Relaxed structures from a DFT study of the bcc Mo(001) / fcc Ir(001) junction

They can include metastable forms and reference structures, such as a clean host or a free molecule. Learned potentials proposed many of the starting structures, and made any amorphous part.

The stack (Ir62Mo70), relaxed in r2SCAN under constraints:
132
Lattice="9.8833 0 0 0 9.8833 0 0 0 33" pbc="T T F"
Mo 4.942 0 6.5
Mo 1.977 0.988 6.5
Mo 8.895 1.977 6.5
Mo 5.93 2.965 6.5
Mo 2.965 3.953 6.5
Mo 0 4.942 6.5
Mo 6.918 5.93 6.5
Mo 3.953 6.918 6.5
Mo 0.988 7.907 6.5
Mo 7.907 8.895 6.5
Mo 0 0 8.084
Mo 6.918 0.988 8.084
Mo 3.953 1.977 8.084
Mo 0.988 2.965 8.084
Mo 7.907 3.953 8.084
Mo 4.942 4.942 8.084
Mo 1.977 5.93 8.084
Mo 8.895 6.918 8.084
Mo 5.93 7.907 8.084
Mo 2.965 8.895 8.084
Mo 4.942 0 9.668
Mo 1.977 0.988 9.668
Mo 8.895 1.977 9.668
Mo 5.93 2.965 9.668
Mo 2.965 3.953 9.668
Mo 0 4.942 9.668
Mo 6.918 5.93 9.668
Mo 3.953 6.918 9.668
Mo 0.988 7.907 9.668
Mo 7.907 8.895 9.668
Mo 6.924 0.991 11.214
Mo 3.949 1.977 11.207
Mo 0.982 2.967 11.236
Mo 7.912 3.967 11.24
Mo 4.941 4.948 11.226
Mo 1.972 5.929 11.249
Mo 5.936 7.903 11.228
Mo 2.958 8.883 11.231
Mo 0 9.88 11.235
Mo 8.9 6.921 11.251
Mo 1.961 0.97 12.83
Mo 5.936 2.98 12.794
Mo 2.949 3.951 12.811
Mo 7.923 8.899 12.829
Mo 4.939 9.869 12.799
Mo 8.901 1.998 12.853
Mo 9.879 4.953 12.894
Mo 6.934 5.941 12.871
Mo 3.952 6.907 12.856
Mo 0.989 7.889 12.887
Mo 6.929 1.021 14.293
Mo 3.931 1.942 14.267
Mo 0.015 0 14.392
Mo 0.958 2.966 14.401
Mo 7.907 3.986 14.431
Mo 4.953 4.95 14.351
Mo 5.937 7.913 14.351
Mo 2.96 8.855 14.37
Mo 1.972 5.9 14.461
Mo 8.911 6.941 14.469
Mo 5.869 2.926 15.845
Mo 2.994 3.834 15.841
Mo 4.94 0.019 15.887
Mo 7.891 9.057 15.908
Mo 1.973 0.908 15.993
Mo 8.9 2.076 16.106
Mo 6.912 6.044 16.119
Mo 4.036 6.877 16.088
Mo 1.14 7.756 16.179
Mo 9.724 4.992 16.268
Ir 6.844 1.074 17.336
Ir 3.962 1.935 17.323
Ir 1.119 2.971 17.402
Ir 4.869 4.814 17.374
Ir 6.01 8.082 17.382
Ir 3.089 8.894 17.386
Ir 9.872 9.848 17.384
Ir 7.525 3.975 17.475
Ir 2.145 5.517 17.548
Ir 8.887 7.322 17.518
Ir 9.72 5.046 18.905
Ir 1.37 7.354 19.472
Ir 0.637 1.339 19.591
Ir 3.713 5.899 19.646
Ir 7.508 6.614 19.625
Ir 6.724 0.564 19.734
Ir 4.445 2.104 19.73
Ir 8.27 2.858 19.668
Ir 2.139 3.653 19.661
Ir 5.99 4.372 19.669
Ir 5.197 8.17 19.711
Ir 9.017 8.934 19.658
Ir 2.924 9.71 19.707
Ir 4.812 0.197 21.527
Ir 8.643 0.955 21.508
Ir 2.534 1.734 21.506
Ir 6.376 2.477 21.517
Ir 0.268 3.239 21.51
Ir 4.065 4.01 21.51
Ir 7.891 4.761 21.505
Ir 1.778 5.534 21.491
Ir 5.6 6.267 21.51
Ir 9.412 7.015 21.481
Ir 3.268 7.783 21.485
Ir 7.116 8.525 21.504
Ir 1.023 9.315 21.492
Ir 6.73 0.574 23.422
Ir 0.648 1.335 23.422
Ir 4.449 2.095 23.422
Ir 8.25 2.855 23.422
Ir 2.168 3.615 23.422
Ir 5.969 4.376 23.422
Ir 9.771 5.136 23.422
Ir 3.689 5.896 23.422
Ir 7.49 6.656 23.422
Ir 1.408 7.417 23.422
Ir 5.209 8.177 23.422
Ir 9.01 8.937 23.422
Ir 2.928 9.697 23.422
Ir 4.829 0.194 25.333
Ir 8.63 0.954 25.333
Ir 2.548 1.715 25.333
Ir 6.349 2.475 25.333
Ir 0.267 3.235 25.333
Ir 4.069 3.995 25.333
Ir 7.87 4.756 25.333
Ir 1.788 5.516 25.333
Ir 5.589 6.276 25.333
Ir 9.39 7.037 25.333
Ir 3.308 7.797 25.333
Ir 7.11 8.557 25.333
Ir 1.028 9.317 25.333

The stack (Ir62Mo70), relaxed in r2SCAN under constraints:
132
Lattice="9.8833 0 0 0 9.8833 0 0 0 33" pbc="T T F"
Mo 4.942 0 6.5
Mo 1.977 0.988 6.5
Mo 8.895 1.977 6.5
Mo 5.93 2.965 6.5
Mo 2.965 3.953 6.5
Mo 0 4.942 6.5
Mo 6.918 5.93 6.5
Mo 3.953 6.918 6.5
Mo 0.988 7.907 6.5
Mo 7.907 8.895 6.5
Mo 0 0 8.084
Mo 6.918 0.988 8.084
Mo 3.953 1.977 8.084
Mo 0.988 2.965 8.084
Mo 7.907 3.953 8.084
Mo 4.942 4.942 8.084
Mo 1.977 5.93 8.084
Mo 8.895 6.918 8.084
Mo 5.93 7.907 8.084
Mo 2.965 8.895 8.084
Mo 4.942 0 9.668
Mo 1.977 0.988 9.668
Mo 8.895 1.977 9.668
Mo 5.93 2.965 9.668
Mo 2.965 3.953 9.668
Mo 0 4.942 9.668
Mo 6.918 5.93 9.668
Mo 3.953 6.918 9.668
Mo 0.988 7.907 9.668
Mo 7.907 8.895 9.668
Mo 6.928 0.983 11.226
Mo 3.952 1.966 11.218
Mo 0.988 2.963 11.223
Mo 7.911 3.96 11.219
Mo 4.937 4.947 11.21
Mo 1.968 5.935 11.236
Mo 5.929 7.91 11.235
Mo 2.963 8.891 11.242
Mo 0.004 9.88 11.248
Mo 8.893 6.928 11.25
Mo 8.908 1.974 12.827
Mo 5.934 2.964 12.787
Mo 2.95 3.949 12.81
Mo 6.913 5.949 12.821
Mo 3.932 6.927 12.842
Mo 4.957 9.872 12.842
Mo 1.978 0.964 12.855
Mo 9.876 4.965 12.852
Mo 0.978 7.911 12.89
Mo 7.924 8.892 12.883
Mo 3.964 1.944 14.32
Mo 0.993 2.96 14.327
Mo 7.907 3.986 14.324
Mo 4.896 4.943 14.283
Mo 6.968 0.986 14.356
Mo 1.934 5.943 14.402
Mo 5.933 7.915 14.387
Mo 2.958 8.869 14.433
Mo 8.895 6.958 14.507
Mo 0.026 9.867 14.463
Mo 8.934 2.096 15.91
Mo 5.923 2.989 15.855
Mo 2.965 3.852 15.911
Mo 6.767 5.883 15.877
Mo 5.114 0.035 15.972
Mo 9.844 5.006 16.048
Mo 3.852 6.861 15.992
Mo 2.049 0.894 16.056
Mo 7.944 8.935 16.203
Mo 0.92 7.9 16.492
Ir 4.076 1.971 17.328
Ir 1.021 2.955 17.315
Ir 4.89 4.868 17.337
Ir 7.012 1.255 17.425
Ir 7.816 3.986 17.382
Ir 1.992 5.755 17.398
Ir 5.89 7.808 17.427
Ir 3.318 8.896 17.414
Ir 9.838 0.246 17.453
Ir 8.445 6.723 17.603
Ir 8.117 8.785 19.321
Ir 0.523 7.197 19.405
Ir 1.962 9.493 19.542
Ir 5.796 0.384 19.587
Ir 7.324 2.664 19.647
Ir 8.841 4.933 19.633
Ir 6.572 6.458 19.604
Ir 4.274 7.987 19.639
Ir 9.6 1.175 19.729
Ir 3.499 1.91 19.71
Ir 1.237 3.422 19.726
Ir 5.042 4.175 19.711
Ir 2.794 5.692 19.722
Ir 8.478 6.859 21.448
Ir 0.082 9.086 21.449
Ir 7.689 0.732 21.472
Ir 1.612 1.509 21.508
Ir 5.426 2.25 21.495
Ir 9.205 3.061 21.513
Ir 3.154 3.801 21.524
Ir 6.947 4.574 21.499
Ir 0.847 5.35 21.485
Ir 4.686 6.087 21.503
Ir 2.362 7.615 21.469
Ir 6.203 8.369 21.456
Ir 3.88 9.876 21.479
Ir 5.798 0.379 23.408
Ir 9.599 1.139 23.408
Ir 3.517 1.899 23.408
Ir 7.319 2.66 23.408
Ir 1.237 3.42 23.408
Ir 5.038 4.18 23.408
Ir 8.839 4.94 23.408
Ir 2.757 5.701 23.408
Ir 6.558 6.461 23.408
Ir 0.476 7.221 23.408
Ir 4.278 7.981 23.408
Ir 8.079 8.742 23.408
Ir 1.997 9.502 23.408
Ir 7.699 0.759 25.319
Ir 1.617 1.519 25.319
Ir 5.418 2.28 25.319
Ir 9.219 3.04 25.319
Ir 3.137 3.8 25.319
Ir 6.939 4.56 25.319
Ir 0.857 5.321 25.319
Ir 4.658 6.081 25.319
Ir 8.459 6.841 25.319
Ir 2.377 7.601 25.319
Ir 6.178 8.362 25.319
Ir 0.096 9.122 25.319
Ir 3.898 9.882 25.319

The stack (Ir62Mo70), relaxed in r2SCAN under constraints:
132
Lattice="9.8833 0 0 0 9.8833 0 0 0 33" pbc="T T F"
Mo 4.942 0 6.5
Mo 1.977 0.988 6.5
Mo 8.895 1.977 6.5
Mo 5.93 2.965 6.5
Mo 2.965 3.953 6.5
Mo 0 4.942 6.5
Mo 6.918 5.93 6.5
Mo 3.953 6.918 6.5
Mo 0.988 7.907 6.5
Mo 7.907 8.895 6.5
Mo 0 0 8.084
Mo 6.918 0.988 8.084
Mo 3.953 1.977 8.084
Mo 0.988 2.965 8.084
Mo 7.907 3.953 8.084
Mo 4.942 4.942 8.084
Mo 1.977 5.93 8.084
Mo 8.895 6.918 8.084
Mo 5.93 7.907 8.084
Mo 2.965 8.895 8.084
Mo 4.942 0 9.668
Mo 1.977 0.988 9.668
Mo 8.895 1.977 9.668
Mo 5.93 2.965 9.668
Mo 2.965 3.953 9.668
Mo 0 4.942 9.668
Mo 6.918 5.93 9.668
Mo 3.953 6.918 9.668
Mo 0.988 7.907 9.668
Mo 7.907 8.895 9.668
Mo 0.001 0.002 11.223
Mo 6.919 0.999 11.217
Mo 3.943 1.982 11.226
Mo 0.984 2.969 11.248
Mo 7.908 3.958 11.241
Mo 4.94 4.938 11.236
Mo 8.903 6.914 11.236
Mo 5.933 7.901 11.21
Mo 2.959 8.889 11.221
Mo 1.978 5.922 11.252
Mo 4.936 0.001 12.787
Mo 1.964 0.992 12.831
Mo 5.914 2.976 12.84
Mo 6.938 5.921 12.839
Mo 3.956 6.901 12.823
Mo 7.922 8.899 12.807
Mo 8.894 2.002 12.853
Mo 2.948 3.958 12.885
Mo 0.01 4.939 12.89
Mo 0.995 7.885 12.856
Mo 9.878 0.009 14.327
Mo 6.908 1.021 14.316
Mo 5.974 7.904 14.283
Mo 2.962 8.866 14.331
Mo 3.904 1.98 14.357
Mo 7.913 3.979 14.429
Mo 4.935 4.933 14.391
Mo 8.936 6.905 14.4
Mo 0.963 2.985 14.457
Mo 1.973 5.894 14.514
Mo 4.96 9.852 15.85
Mo 1.935 0.881 15.927
Mo 4.101 6.969 15.879
Mo 7.904 8.99 15.898
Mo 8.825 2.079 16.048
Mo 5.768 2.927 15.973
Mo 7.005 5.979 15.98
Mo 1.019 7.855 16.064
Mo 2.927 3.914 16.207
Mo 0.065 4.962 16.486
Ir 9.829 0.018 17.313
Ir 6.814 0.98 17.325
Ir 3.891 1.698 17.411
Ir 1.023 2.746 17.449
Ir 7.547 3.965 17.421
Ir 4.974 5.043 17.439
Ir 8.851 7.084 17.393
Ir 5.984 7.969 17.351
Ir 3.065 8.875 17.386
Ir 2.416 6.141 17.602
Ir 2.717 4.156 19.388
Ir 0.43 5.726 19.391
Ir 3.517 0.38 19.646
Ir 5.034 2.671 19.574
Ir 8.879 3.433 19.564
Ir 6.573 4.94 19.636
Ir 4.274 6.474 19.591
Ir 1.995 7.991 19.626
Ir 7.338 1.142 19.712
Ir 1.241 1.872 19.739
Ir 8.048 7.241 19.717
Ir 5.8 8.757 19.703
Ir 9.602 9.51 19.73
Ir 2.362 6.073 21.447
Ir 5.412 0.8 21.493
Ir 9.224 1.538 21.513
Ir 3.155 2.311 21.476
Ir 6.956 3.058 21.481
Ir 0.878 3.844 21.455
Ir 4.637 4.564 21.455
Ir 8.479 5.319 21.472
Ir 6.156 6.844 21.501
Ir 0.109 7.582 21.486
Ir 3.894 8.355 21.495
Ir 7.683 9.132 21.523
Ir 1.636 9.864 21.512
Ir 3.521 0.388 23.409
Ir 7.322 1.149 23.409
Ir 1.24 1.909 23.409
Ir 5.041 2.669 23.409
Ir 8.842 3.429 23.409
Ir 2.76 4.19 23.409
Ir 6.562 4.95 23.409
Ir 0.48 5.71 23.409
Ir 4.281 6.47 23.409
Ir 8.082 7.231 23.409
Ir 2 7.991 23.409
Ir 5.801 8.751 23.409
Ir 9.603 9.511 23.409
Ir 1.62 0.008 25.319
Ir 5.421 0.769 25.319
Ir 9.223 1.529 25.319
Ir 3.141 2.289 25.319
Ir 6.942 3.049 25.319
Ir 0.86 3.81 25.319
Ir 4.661 4.57 25.319
Ir 8.462 5.33 25.319
Ir 2.38 6.09 25.319
Ir 6.182 6.851 25.319
Ir 0.1 7.611 25.319
Ir 3.901 8.371 25.319
Ir 7.702 9.131 25.319

The stack (Ir65Mo70), relaxed in r2SCAN under constraints:
135
Lattice="9.8833 0 0 0 9.8833 0 0 0 33" pbc="T T F"
Mo 4.942 0 6.5
Mo 1.977 0.988 6.5
Mo 8.895 1.977 6.5
Mo 5.93 2.965 6.5
Mo 2.965 3.953 6.5
Mo 0 4.942 6.5
Mo 6.918 5.93 6.5
Mo 3.953 6.918 6.5
Mo 0.988 7.907 6.5
Mo 7.907 8.895 6.5
Mo 0 0 8.084
Mo 6.918 0.988 8.084
Mo 3.953 1.977 8.084
Mo 0.988 2.965 8.084
Mo 7.907 3.953 8.084
Mo 4.942 4.942 8.084
Mo 1.977 5.93 8.084
Mo 8.895 6.918 8.084
Mo 5.93 7.907 8.084
Mo 2.965 8.895 8.084
Mo 4.942 0 9.668
Mo 1.977 0.988 9.668
Mo 8.895 1.977 9.668
Mo 5.93 2.965 9.668
Mo 2.965 3.953 9.668
Mo 0 4.942 9.668
Mo 6.918 5.93 9.668
Mo 3.953 6.918 9.668
Mo 0.988 7.907 9.668
Mo 7.907 8.895 9.668
Mo 0.012 0.002 11.24
Mo 6.92 0.975 11.241
Mo 3.954 1.977 11.231
Mo 0.987 2.978 11.241
Mo 7.895 3.951 11.241
Mo 8.895 6.918 11.233
Mo 4.921 4.94 11.259
Mo 1.975 5.95 11.259
Mo 5.931 7.887 11.259
Mo 2.985 8.897 11.259
Mo 2.001 1.003 12.813
Mo 8.895 1.976 12.797
Mo 5.906 2.951 12.812
Mo 2.938 3.984 12.849
Mo 9.869 4.965 12.812
Mo 6.888 5.902 12.849
Mo 1.019 7.935 12.849
Mo 7.921 8.87 12.813
Mo 4.969 9.853 12.85
Mo 3.953 6.919 12.867
Mo 3.955 1.978 14.334
Mo 8.895 6.916 14.337
Mo 0.033 0.04 14.381
Mo 6.959 0.956 14.383
Mo 0.949 2.996 14.384
Mo 7.872 3.912 14.383
Mo 4.857 4.888 14.438
Mo 1.917 6.013 14.441
Mo 5.986 7.824 14.441
Mo 3.048 8.952 14.439
Mo 2.175 1.12 15.947
Mo 8.895 1.97 15.892
Mo 5.739 2.838 15.945
Mo 9.745 5.117 15.939
Mo 8.043 8.704 15.945
Mo 3.951 6.923 16.032
Mo 2.66 4.099 16.055
Mo 6.769 5.625 16.058
Mo 1.132 8.217 16.057
Mo 5.25 9.745 16.057
Ir 4.476 5.029 17.788
Ir 2.059 6.405 17.795
Ir 5.847 7.456 17.785
Ir 3.427 8.831 17.781
Ir 5.081 1.278 18.126
Ir 2.823 2.698 18.127
Ir 8.186 5.801 18.119
Ir 9.604 8.062 18.125
Ir 1.261 0.454 18.16
Ir 6.641 3.521 18.159
Ir 0.546 4.243 18.161
Ir 7.359 9.62 18.155
Ir 8.894 1.99 18.272
Ir 3.953 6.93 19.83
Ir 2.466 4.66 19.946
Ir 6.225 5.442 19.945
Ir 1.682 8.418 19.946
Ir 5.44 9.2 19.944
Ir 9.252 0.049 20.005
Ir 3.186 0.8 19.975
Ir 6.954 1.629 20.004
Ir 0.951 2.348 20.004
Ir 4.718 3.176 19.976
Ir 8.534 3.932 20.005
Ir 0.198 6.166 19.976
Ir 7.706 7.697 19.974
Ir 1.298 0.447 21.893
Ir 5.075 1.222 21.885
Ir 8.894 1.989 21.891
Ir 2.83 2.755 21.885
Ir 6.607 3.53 21.893
Ir 0.552 4.275 21.893
Ir 4.332 5.057 21.867
Ir 8.126 5.81 21.884
Ir 2.08 6.552 21.867
Ir 5.825 7.309 21.866
Ir 9.661 8.052 21.884
Ir 3.574 8.804 21.867
Ir 7.352 9.586 21.893
Ir 9.274 0.088 23.791
Ir 3.192 0.848 23.791
Ir 6.993 1.609 23.791
Ir 0.911 2.369 23.791
Ir 4.713 3.129 23.791
Ir 8.514 3.889 23.791
Ir 2.432 4.65 23.791
Ir 6.233 5.41 23.791
Ir 0.151 6.17 23.791
Ir 3.952 6.93 23.791
Ir 7.754 7.691 23.791
Ir 1.672 8.451 23.791
Ir 5.473 9.211 23.791
Ir 1.292 0.468 25.701
Ir 5.093 1.229 25.701
Ir 8.894 1.989 25.701
Ir 2.812 2.749 25.701
Ir 6.613 3.509 25.701
Ir 0.531 4.269 25.701
Ir 4.333 5.03 25.701
Ir 8.134 5.79 25.701
Ir 2.052 6.55 25.701
Ir 5.853 7.311 25.701
Ir 9.654 8.071 25.701
Ir 3.572 8.831 25.701
Ir 7.374 9.591 25.701

The stack (Ir63Mo70), relaxed in r2SCAN under constraints:
133
Lattice="9.8833 0 0 0 9.8833 0 0 0 33" pbc="T T F"
Mo 4.942 0 6.5
Mo 1.977 0.988 6.5
Mo 8.895 1.977 6.5
Mo 5.93 2.965 6.5
Mo 2.965 3.953 6.5
Mo 0 4.942 6.5
Mo 6.918 5.93 6.5
Mo 3.953 6.918 6.5
Mo 0.988 7.907 6.5
Mo 7.907 8.895 6.5
Mo 0 0 8.084
Mo 6.918 0.988 8.084
Mo 3.953 1.977 8.084
Mo 0.988 2.965 8.084
Mo 7.907 3.953 8.084
Mo 4.942 4.942 8.084
Mo 1.977 5.93 8.084
Mo 8.895 6.918 8.084
Mo 5.93 7.907 8.084
Mo 2.965 8.895 8.084
Mo 4.942 0 9.668
Mo 1.977 0.988 9.668
Mo 8.895 1.977 9.668
Mo 5.93 2.965 9.668
Mo 2.965 3.953 9.668
Mo 0 4.942 9.668
Mo 6.918 5.93 9.668
Mo 3.953 6.918 9.668
Mo 0.988 7.907 9.668
Mo 7.907 8.895 9.668
Mo 6.922 0.987 11.228
Mo 3.957 1.969 11.231
Mo 0.989 2.966 11.222
Mo 7.904 3.962 11.231
Mo 4.94 4.94 11.232
Mo 1.969 5.931 11.232
Mo 8.891 6.925 11.245
Mo 5.931 7.901 11.23
Mo 2.964 8.891 11.241
Mo 0.005 9.881 11.241
Mo 1.987 0.979 12.833
Mo 8.912 1.986 12.811
Mo 5.94 2.958 12.838
Mo 2.972 3.946 12.821
Mo 9.871 4.959 12.844
Mo 3.923 6.909 12.83
Mo 4.944 9.866 12.824
Mo 6.909 5.945 12.851
Mo 0.977 7.914 12.871
Mo 7.931 8.904 12.855
Mo 4.006 1.931 14.348
Mo 1.007 2.98 14.313
Mo 5.922 7.91 14.337
Mo 0.035 0.003 14.431
Mo 6.936 0.96 14.352
Mo 7.876 4.009 14.351
Mo 4.937 4.913 14.365
Mo 1.916 5.93 14.364
Mo 8.858 6.964 14.436
Mo 2.962 8.874 14.42
Mo 2.072 1.049 15.92
Mo 8.977 2.097 15.877
Mo 2.973 3.886 15.926
Mo 3.728 6.825 15.947
Mo 6.051 2.75 16.042
Mo 9.834 4.967 15.981
Mo 5.027 9.709 16.047
Mo 6.679 6.146 16.084
Mo 8.037 9.101 16.131
Mo 0.932 7.886 16.283
Ir 7.841 4.135 17.307
Ir 4.885 4.664 17.325
Ir 4.054 1.937 17.39
Ir 1.036 3.039 17.434
Ir 8.7 6.793 17.423
Ir 1.878 5.639 17.501
Ir 2.918 9.077 17.515
Ir 0.293 0.341 17.603
Ir 7.862 1.565 18.021
Ir 4.932 7.198 18.008
Ir 6.426 9.318 18.071
Ir 0.756 7.964 18.93
Ir 2.188 0.509 19.727
Ir 5.89 1.36 19.687
Ir 9.831 2.054 19.733
Ir 2.958 6.656 19.748
Ir 6.909 7.39 19.722
Ir 8.547 9.52 19.706
Ir 3.727 2.848 19.762
Ir 7.517 3.606 19.79
Ir 1.463 4.363 19.752
Ir 5.263 5.14 19.797
Ir 9.071 5.875 19.783
Ir 4.431 8.964 19.796
Ir 4.078 0.969 21.647
Ir 7.911 1.682 21.607
Ir 1.833 2.457 21.606
Ir 5.618 3.224 21.622
Ir 9.446 3.967 21.602
Ir 3.345 4.765 21.612
Ir 7.173 5.499 21.623
Ir 1.069 6.272 21.611
Ir 4.882 7.038 21.628
Ir 2.565 8.546 21.642
Ir 6.41 9.319 21.618
Ir 0.326 0.192 21.658
Ir 8.69 7.768 21.672
Ir 2.214 0.566 23.538
Ir 6.015 1.326 23.538
Ir 9.816 2.086 23.538
Ir 3.734 2.847 23.538
Ir 7.536 3.607 23.538
Ir 1.454 4.367 23.538
Ir 5.255 5.127 23.538
Ir 9.056 5.888 23.538
Ir 2.974 6.648 23.538
Ir 6.775 7.408 23.538
Ir 0.693 8.168 23.538
Ir 4.495 8.929 23.538
Ir 8.296 9.689 23.538
Ir 0.313 0.186 25.449
Ir 4.115 0.946 25.449
Ir 7.916 1.706 25.449
Ir 1.834 2.467 25.449
Ir 5.635 3.227 25.449
Ir 9.436 3.987 25.449
Ir 3.354 4.747 25.449
Ir 7.156 5.508 25.449
Ir 1.074 6.268 25.449
Ir 4.875 7.028 25.449
Ir 8.676 7.788 25.449
Ir 2.594 8.549 25.449
Ir 6.395 9.309 25.449

The stack (Ir65Mo72), relaxed in r2SCAN under constraints:
137
Lattice="9.8833 0 0 0 9.8833 0 0 0 33" pbc="T T F"
Mo 4.942 0 6.5
Mo 1.977 0.988 6.5
Mo 8.895 1.977 6.5
Mo 5.93 2.965 6.5
Mo 2.965 3.953 6.5
Mo 0 4.942 6.5
Mo 6.918 5.93 6.5
Mo 3.953 6.918 6.5
Mo 0.988 7.907 6.5
Mo 7.907 8.895 6.5
Mo 0 0 8.084
Mo 6.918 0.988 8.084
Mo 3.953 1.977 8.084
Mo 0.988 2.965 8.084
Mo 7.907 3.953 8.084
Mo 4.942 4.942 8.084
Mo 1.977 5.93 8.084
Mo 8.895 6.918 8.084
Mo 5.93 7.907 8.084
Mo 2.965 8.895 8.084
Mo 4.942 0 9.668
Mo 1.977 0.988 9.668
Mo 8.895 1.977 9.668
Mo 5.93 2.965 9.668
Mo 2.965 3.953 9.668
Mo 0 4.942 9.668
Mo 6.918 5.93 9.668
Mo 3.953 6.918 9.668
Mo 0.988 7.907 9.668
Mo 7.907 8.895 9.668
Mo 0.021 0.023 11.227
Mo 6.933 0.981 11.219
Mo 3.977 1.958 11.229
Mo 0.995 2.982 11.217
Mo 7.905 3.955 11.243
Mo 4.932 4.927 11.226
Mo 1.952 5.952 11.232
Mo 8.879 6.927 11.223
Mo 5.91 7.883 11.233
Mo 2.967 8.893 11.263
Mo 2.034 1.006 12.838
Mo 8.951 2.024 12.841
Mo 5.974 2.911 12.849
Mo 2.96 3.953 12.754
Mo 9.833 5.001 12.845
Mo 0.972 7.965 12.848
Mo 7.909 8.896 12.756
Mo 4.961 9.823 12.844
Mo 6.861 5.882 12.852
Mo 3.894 6.897 12.853
Mo 0.121 0.163 14.349
Mo 1.162 3.118 14.348
Mo 7.08 0.801 14.352
Mo 4.112 1.86 14.351
Mo 4.73 4.78 14.379
Mo 1.805 6.044 14.365
Mo 8.739 7.113 14.373
Mo 5.821 7.742 14.364
Mo 7.904 3.953 14.503
Mo 2.973 8.895 14.513
Mo 2.192 1.092 16.12
Mo 0.897 8.145 16.148
Mo 5.071 9.65 16.133
Mo 9.546 2.525 16.229
Mo 9.34 5.573 16.222
Mo 3.696 6.802 16.158
Mo 6.539 2.287 16.253
Mo 6.242 5.331 16.258
Mo 8.559 0.098 16.475
Mo 4.125 3.248 16.504
Mo 1.885 4.548 16.464
Mo 7.267 7.737 16.494
Ir 2.997 8.89 17.722
Ir 0.717 0.474 18.21
Ir 4.493 1.252 18.248
Ir 1.508 6.597 18.193
Ir 5.252 7.374 18.228
Ir 2.202 2.71 18.318
Ir 3.788 5.135 18.296
Ir 9.143 8.071 18.307
Ir 6.72 9.649 18.315
Ir 8.259 2.053 18.378
Ir 6.067 3.598 18.387
Ir 9.811 4.251 18.362
Ir 7.61 5.795 18.369
Ir 8.684 0.11 20.2
Ir 2.626 0.855 20.193
Ir 6.364 1.64 20.239
Ir 0.327 2.355 20.235
Ir 4.122 3.172 20.204
Ir 1.861 4.674 20.197
Ir 5.654 5.492 20.235
Ir 9.5 6.199 20.232
Ir 3.353 6.982 20.195
Ir 7.181 7.732 20.203
Ir 1.114 8.498 20.19
Ir 4.866 9.222 20.2
Ir 7.938 3.922 20.297
Ir 0.716 0.486 22.117
Ir 4.497 1.255 22.122
Ir 8.305 1.999 22.129
Ir 2.238 2.773 22.117
Ir 6.012 3.551 22.129
Ir 9.856 4.294 22.128
Ir 3.744 5.071 22.115
Ir 7.559 5.843 22.129
Ir 1.482 6.587 22.117
Ir 5.264 7.355 22.122
Ir 9.082 8.109 22.115
Ir 2.988 8.862 22.111
Ir 6.785 9.614 22.118
Ir 8.693 0.12 24.031
Ir 2.611 0.88 24.031
Ir 6.412 1.641 24.031
Ir 0.33 2.401 24.031
Ir 4.131 3.161 24.031
Ir 7.932 3.921 24.031
Ir 1.85 4.682 24.031
Ir 5.652 5.442 24.031
Ir 9.453 6.202 24.031
Ir 3.371 6.962 24.031
Ir 7.172 7.723 24.031
Ir 1.09 8.483 24.031
Ir 4.891 9.243 24.031
Ir 0.71 0.5 25.941
Ir 4.511 1.261 25.941
Ir 8.312 2.021 25.941
Ir 2.23 2.781 25.941
Ir 6.032 3.541 25.941
Ir 9.833 4.302 25.941
Ir 3.751 5.062 25.941
Ir 7.552 5.822 25.941
Ir 1.47 6.582 25.941
Ir 5.271 7.343 25.941
Ir 9.073 8.103 25.941
Ir 2.991 8.863 25.941
Ir 6.792 9.623 25.941

One of the parted halves (Mo70), relaxed in r2SCAN with the first 30 atoms held:
70
Lattice="9.8833 0 0 0 9.8833 0 0 0 33" pbc="T T F"
Mo 4.942 0 6.5
Mo 1.977 0.988 6.5
Mo 8.895 1.977 6.5
Mo 5.93 2.965 6.5
Mo 2.965 3.953 6.5
Mo 0 4.942 6.5
Mo 6.918 5.93 6.5
Mo 3.953 6.918 6.5
Mo 0.988 7.907 6.5
Mo 7.907 8.895 6.5
Mo 0 0 8.084
Mo 6.918 0.988 8.084
Mo 3.953 1.977 8.084
Mo 0.988 2.965 8.084
Mo 7.907 3.953 8.084
Mo 4.942 4.942 8.084
Mo 1.977 5.93 8.084
Mo 8.895 6.918 8.084
Mo 5.93 7.907 8.084
Mo 2.965 8.895 8.084
Mo 4.942 0 9.668
Mo 1.977 0.988 9.668
Mo 8.895 1.977 9.668
Mo 5.93 2.965 9.668
Mo 2.965 3.953 9.668
Mo 0 4.942 9.668
Mo 6.918 5.93 9.668
Mo 3.953 6.918 9.668
Mo 0.988 7.907 9.668
Mo 7.907 8.895 9.668
Mo 0.001 -0.001 11.251
Mo 6.918 0.989 11.251
Mo 3.954 1.976 11.252
Mo 0.988 2.965 11.252
Mo 7.907 3.953 11.25
Mo 4.941 4.942 11.251
Mo 1.977 5.929 11.252
Mo 8.895 6.919 11.251
Mo 5.93 7.907 11.251
Mo 2.965 8.896 11.252
Mo 1.976 0.992 12.833
Mo 8.897 1.975 12.834
Mo 5.928 2.967 12.834
Mo 2.966 3.95 12.833
Mo 9.882 4.945 12.833
Mo 6.92 5.927 12.832
Mo 3.952 6.921 12.834
Mo 0.99 7.904 12.834
Mo 7.905 8.898 12.833
Mo 4.943 9.88 12.833
Mo 6.912 1.003 14.424
Mo 3.96 1.962 14.43
Mo 0.982 2.98 14.43
Mo 7.914 3.94 14.424
Mo 4.934 4.956 14.425
Mo 1.984 5.915 14.429
Mo 8.889 6.932 14.427
Mo 5.936 7.893 14.427
Mo 2.957 8.91 14.429
Mo 0.008 9.869 14.425
Mo 1.867 1.201 15.892
Mo 8.992 1.757 15.891
Mo 5.832 3.184 15.89
Mo 3.074 3.741 15.891
Mo 9.776 5.155 15.891
Mo 7.018 5.716 15.888
Mo 3.85 7.135 15.891
Mo 1.093 7.69 15.892
Mo 7.806 9.11 15.889
Mo 5.049 9.67 15.891
